Relaxed crystal structures

HgGa2Te2 (R-3m), relaxed in rev-vdW-DF2:
{"group": "R-3m", "cell": {"a": 4.115, "c": 33.367}, "sites": [["Hg", "3a", 0, 0, 0], ["Ga", "6c", 0, 0, 0.4633], ["Te", "6c", 0, 0, 0.2416]]}

CdGa2Se2 (R-3m), relaxed in rev-vdW-DF2:
{"group": "R-3m", "cell": {"a": 3.777, "c": 33.122}, "sites": [["Cd", "3a", 0, 0, 0], ["Ga", "6c", 0, 0, 0.463], ["Se", "6c", 0, 0, 0.2399]]}

HgAl2Se2 (R-3m), relaxed in rev-vdW-DF2:
{"group": "R-3m", "cell": {"a": 3.758, "c": 33.815}, "sites": [["Hg", "3a", 0, 0, 0], ["Al", "6c", 0, 0, 0.462], ["Se", "6c", 0, 0, 0.2394]]}

AlSe (R-3m), relaxed in rev-vdW-DF2:
{"group": "R-3m", "cell": {"a": 3.775, "c": 24.507}, "sites": [["Al", "6c", 0, 0, 0.4476], ["Se", "6c", 0, 0, 0.2666]]}

HgGa2S2 (R-3m), relaxed in rev-vdW-DF2:
{"group": "R-3m", "cell": {"a": 3.607, "c": 32.643}, "sites": [["Hg", "3a", 0, 0, 0], ["Ga", "6c", 0, 0, 0.4624], ["S", "6c", 0, 0, 0.2378]]}

GaTe (R-3m), relaxed in rev-vdW-DF2:
{"group": "R-3m", "cell": {"a": 4.125, "c": 25.143}, "sites": [["Ga", "6c", 0, 0, 0.4514], ["Te", "6c", 0, 0, 0.2659]]}

GaS (R-3m), relaxed in rev-vdW-DF2:
{"group": "R-3m", "cell": {"a": 3.621, "c": 23.262}, "sites": [["Ga", "6c", 0, 0, 0.4473], ["S", "6c", 0, 0, 0.2661]]}
